Relaxed structures: Pnma LaYO3(100) on I-42d AgInSe2(110)

2 cells of LaYO3(100) on 2 of AgInSe2(110), with [010] along [1-10]; the film is strained by +2.1% and +0.4% in the plane and −0.8% along its normal. The learned potential PET-MAD placed the film on the substrate, for up to three pairs of terminations. DFT then relaxed up to 6 Å on each side of the interface, with the rest of the substrate held and the rest of the film rigid, and the same atoms of each slab alone.

The interface (22 Ag, 22 In, 24 La, 72 O, 44 Se and 24 Y atoms), relaxed in r2SCAN+rVV10:
208
Lattice="5.1362 6.9808 0 -9.4878 6.9808 0 0 0 53.76" pbc="T T F"
Se -4.614 6.185 6.559
Se 2.698 6.185 6.559
Se 0.02 2.693 7.107
Se -2.156 9.674 7.107
Ag -4.986 3.939 7.732
Ag 2.326 3.939 7.732
In -2.646 7.216 7.688
In 4.666 7.216 7.688
Ag -5.486 6.789 8.937
Ag 1.826 6.789 8.937
In -1.106 3.61 9.24
Se -8.168 6.192 9.231
Se -0.856 6.192 9.231
In -3.282 10.591 9.24
Se -5.657 9.51 9.314
Se 1.655 9.51 9.314
Se 0.095 2.654 11.362
Se -4.672 6.073 11.377
Se 2.64 6.073 11.377
Ag -2.193 6.985 11.386
Ag 5.119 6.985 11.386
Se -2.081 9.635 11.362
In -6.928 10.443 11.383
In 0.384 10.443 11.383
Ag -1.088 3.49 13.547
In -5.832 6.981 13.547
In 1.48 6.981 13.547
Se -5.747 9.58 13.524
Se 1.565 9.58 13.524
Ag -3.264 10.471 13.547
Se -8.288 6.127 13.57
Se -0.976 6.127 13.57
In 0 0 15.714
Se 0.084 2.599 15.737
Ag -4.744 3.49 15.714
Ag 2.568 3.49 15.714
Se -4.632 6.127 15.691
Se 2.68 6.127 15.691
In -2.176 6.981 15.714
Se -2.091 9.58 15.737
Se -3.544 2.636 17.904
In -1.088 3.49 17.881
Se -1.003 6.09 17.858
Ag -5.832 6.981 17.881
Ag 1.48 6.981 17.881
Se -5.72 9.617 17.904
In -3.264 10.471 17.881
Se -3.179 13.07 17.858
Ag 0 0 20.047
Se 0.112 2.636 20.024
In -4.744 3.49 20.047
In 2.568 3.49 20.047
Ag -2.176 6.981 20.047
Se -2.064 9.617 20.024
Se -4.659 6.09 20.07
Se 2.653 6.09 20.07
Ag -1.088 3.49 22.214
Se -8.288 6.127 22.237
Se -0.976 6.127 22.237
In -5.832 6.981 22.214
In 1.48 6.981 22.214
Se -5.747 9.58 22.191
Se 1.565 9.58 22.191
Ag -3.264 10.471 22.214
Se 0.194 2.606 24.327
Se -4.581 6.103 24.303
Ag -4.702 3.479 24.418
Se 2.673 6.17 24.383
In -9.48 6.986 24.383
In -2.144 7.023 24.384
Se -2.067 9.623 24.418
Ag -6.809 10.536 24.434
In -1.071 3.511 26.389
Ag -5.869 6.765 26.457
Se -5.63 9.46 26.523
Se 1.674 9.457 26.505
Se -1.084 6.112 26.569
In -3.251 10.496 26.56
Se -3.283 13.094 26.592
Ag 1.481 6.777 26.679
In -4.536 3.643 28.52
Se 0.016 2.757 28.602
In -6.92 10.352 28.556
Ag -2.476 7.043 28.689
Ag 4.866 7.095 28.707
Se -1.975 9.744 28.743
Se -4.951 6.137 28.811
Se 2.438 5.95 28.983
O -3.809 3.092 30.375
O -6.3 9.639 30.393
O -1.48 6.245 30.612
O -8.574 6.546 30.611
Y -2.274 1.803 31.391
Y 0.272 5.146 31.364
Y -6.971 5.232 31.356
La -0.768 8.528 31.385
Y -4.565 8.613 31.399
La -5.366 12.16 31.478
O -0.428 3.041 31.61
La -3.28 5.229 31.744
La -8.142 8.559 31.739
O -3.631 10.699 31.726
O -5.219 6.531 31.837
O 1.102 7.336 31.788
O 2.089 4.685 32.621
O 3.952 7.234 32.604
O -2.732 8.048 32.592
O -0.846 10.59 32.593
O -2.858 2.884 33.156
O -5.715 8.922 33.183
O -0.843 5.429 33.263
O -7.634 6.169 33.253
O 0.865 2.065 34.102
O -3.838 5.54 34.125
La 1.696 6.812 34.099
La -3.025 10.338 34.085
Y -4.618 3.417 34.42
Y -6.809 10.389 34.427
Y -9.354 6.918 34.466
La -5.745 6.906 34.511
Y -2.043 6.904 34.452
La -1.01 3.471 34.576
O -4.934 11.719 34.612
O -0.179 8.226 34.659
O 1.632 4.978 35.583
O 3.451 7.471 35.575
O -3.112 8.468 35.583
O -1.293 10.962 35.575
O -3.301 3.232 36.217
O -1.483 5.722 36.222
O -8.045 6.722 36.217
O -6.227 9.212 36.222
O -0.34 2.959 37.056
O -5.084 6.449 37.056
La -0.847 8.707 37.117
La -5.591 12.198 37.117
Y -2.235 1.665 37.409
Y -6.979 5.155 37.409
Y 0.332 5.153 37.409
Y -4.412 8.643 37.409
La -3.23 5.092 37.697
La -7.974 8.583 37.697
O 1.007 7.349 37.757
O -3.737 10.839 37.757
O 2.152 4.587 38.587
O 3.983 7.079 38.588
O -2.591 8.078 38.587
O -0.761 10.569 38.588
O -2.79 2.838 39.241
O -0.976 5.332 39.228
O -7.534 6.328 39.241
O -5.72 8.822 39.228
O 0.812 2.114 40.068
O -3.932 5.605 40.068
La 1.711 6.84 40.133
La -3.033 10.33 40.133
Y -4.607 3.41 40.419
Y -9.351 6.901 40.419
Y -2.041 6.902 40.417
Y -6.785 10.392 40.417
La -1.046 3.476 40.71
La -5.79 6.966 40.71
O -0.143 8.196 40.772
O -4.887 11.687 40.772
O 1.632 4.978 41.606
O 3.451 7.471 41.598
O -3.112 8.468 41.606
O -1.293 10.962 41.598
O -3.301 3.232 42.241
O -1.483 5.722 42.246
O -8.045 6.722 42.241
O -6.227 9.212 42.246
La -0.84 8.699 43.11
La -5.584 12.189 43.11
O -0.38 2.987 43.198
O -5.123 6.478 43.198
Y -2.271 1.674 43.457
Y -7.015 5.164 43.457
Y 0.312 5.181 43.457
Y -4.432 8.672 43.457
La -3.206 5.07 43.763
La -7.95 8.561 43.763
O 1.007 7.346 43.853
O -3.737 10.837 43.853
O 2.166 4.5 44.518
O 4.053 7.078 44.523
O -2.578 7.99 44.518
O -0.691 10.569 44.523
O -2.882 2.967 45.223
O -1.103 5.381 45.224
O -7.626 6.457 45.223
O -5.846 8.871 45.224
O 0.904 2.043 46.177
O -3.84 5.533 46.177
La 1.564 6.942 46.303
La -3.18 10.432 46.303
Y 2.62 3.595 46.381
Y 5.066 6.924 46.379
Y -2.124 7.086 46.381
Y 0.323 10.414 46.379
La -0.907 3.378 46.548
La -5.651 6.868 46.548
O -0.247 8.27 46.731
O -4.991 11.761 46.731
O 1.011 4.829 47.21
O 3.412 8.089 47.213
O -3.733 8.319 47.21
O -1.332 11.579 47.213

The strained slab of Pnma LaYO3(100) alone (24 La, 72 O and 24 Y atoms), relaxed in r2SCAN+rVV10:
120
Lattice="5.1362 6.9808 0 -9.4878 6.9808 0 0 0 30.24" pbc="T T F"
O -3.905 3.089 6.829
O -1.525 6.325 6.831
O -8.649 6.58 6.829
O -6.269 9.816 6.831
O -0.444 3.037 7.294
O -5.188 6.528 7.294
La -0.702 8.608 7.493
La -5.446 12.099 7.493
Y -2.307 1.848 7.646
Y 0.137 5.169 7.649
Y -7.051 5.338 7.646
Y -4.607 8.659 7.649
La -3.367 5.188 7.748
La -8.111 8.678 7.748
O 1.117 7.268 7.816
O -3.627 10.759 7.816
O 2.053 4.698 8.809
O 3.851 7.14 8.809
O -2.691 8.188 8.809
O -0.892 10.63 8.809
O -2.783 2.75 9.508
O -0.867 5.352 9.511
O -7.527 6.24 9.508
O -5.611 8.842 9.511
O 0.815 2.111 10.194
O -3.929 5.602 10.194
La 1.731 6.819 10.273
La -3.013 10.309 10.273
Y -4.624 3.439 10.581
Y -9.367 6.93 10.581
Y -2.071 6.909 10.579
Y -6.815 10.399 10.579
O -0.182 8.226 10.817
O -4.925 11.716 10.817
La -1.033 3.465 10.922
La -5.777 6.956 10.922
O 1.637 4.976 11.79
O 3.456 7.47 11.782
O -3.107 8.467 11.79
O -1.288 10.96 11.782
O -3.296 3.23 12.425
O -1.478 5.72 12.43
O -8.04 6.721 12.425
O -6.222 9.21 12.43
O -0.335 2.957 13.264
O -5.078 6.448 13.264
La -0.841 8.706 13.325
La -5.585 12.196 13.325
Y -2.23 1.663 13.617
Y -6.974 5.153 13.617
Y 0.337 5.151 13.617
Y -4.407 8.642 13.617
La -3.224 5.09 13.904
La -7.968 8.581 13.904
O 1.012 7.347 13.965
O -3.731 10.837 13.965
O 2.158 4.585 14.794
O 3.988 7.077 14.796
O -2.586 8.076 14.794
O -0.756 10.568 14.796
O -2.784 2.836 15.448
O -0.97 5.33 15.435
O -7.528 6.326 15.448
O -5.714 8.82 15.435
O 0.817 2.113 16.275
O -3.926 5.603 16.275
La 1.716 6.838 16.34
La -3.027 10.329 16.34
Y -4.602 3.409 16.627
Y -9.346 6.899 16.627
Y -2.035 6.9 16.625
Y -6.779 10.39 16.625
La -1.041 3.474 16.917
La -5.785 6.965 16.917
O -0.138 8.194 16.98
O -4.882 11.685 16.98
O 1.637 4.976 17.814
O 3.456 7.47 17.806
O -3.107 8.467 17.814
O -1.288 10.96 17.806
O -3.296 3.23 18.448
O -8.04 6.721 18.448
O -1.478 5.72 18.453
O -6.222 9.21 18.453
La -0.834 8.697 19.318
La -5.578 12.187 19.318
O -0.374 2.986 19.405
O -5.118 6.476 19.405
Y -2.265 1.672 19.665
Y -7.009 5.163 19.665
Y 0.317 5.18 19.665
Y -4.427 8.67 19.665
La -3.2 5.069 19.971
La -7.944 8.559 19.971
O 1.012 7.345 20.061
O -3.732 10.835 20.061
O 2.171 4.498 20.725
O 4.058 7.076 20.731
O -2.573 7.988 20.725
O -0.686 10.567 20.731
O -2.876 2.965 21.43
O -1.097 5.379 21.432
O -7.62 6.455 21.43
O -5.841 8.869 21.432
O 0.909 2.041 22.385
O -3.835 5.531 22.385
La 1.569 6.94 22.51
La -3.175 10.43 22.51
Y 2.625 3.594 22.588
Y 5.072 6.922 22.587
Y -2.119 7.084 22.588
Y 0.328 10.412 22.587
La -0.902 3.376 22.755
La -5.646 6.866 22.755
O -0.242 8.268 22.939
O -4.986 11.759 22.939
O 1.016 4.827 23.417
O 3.417 8.087 23.42
O -3.727 8.317 23.417
O -1.326 11.578 23.42
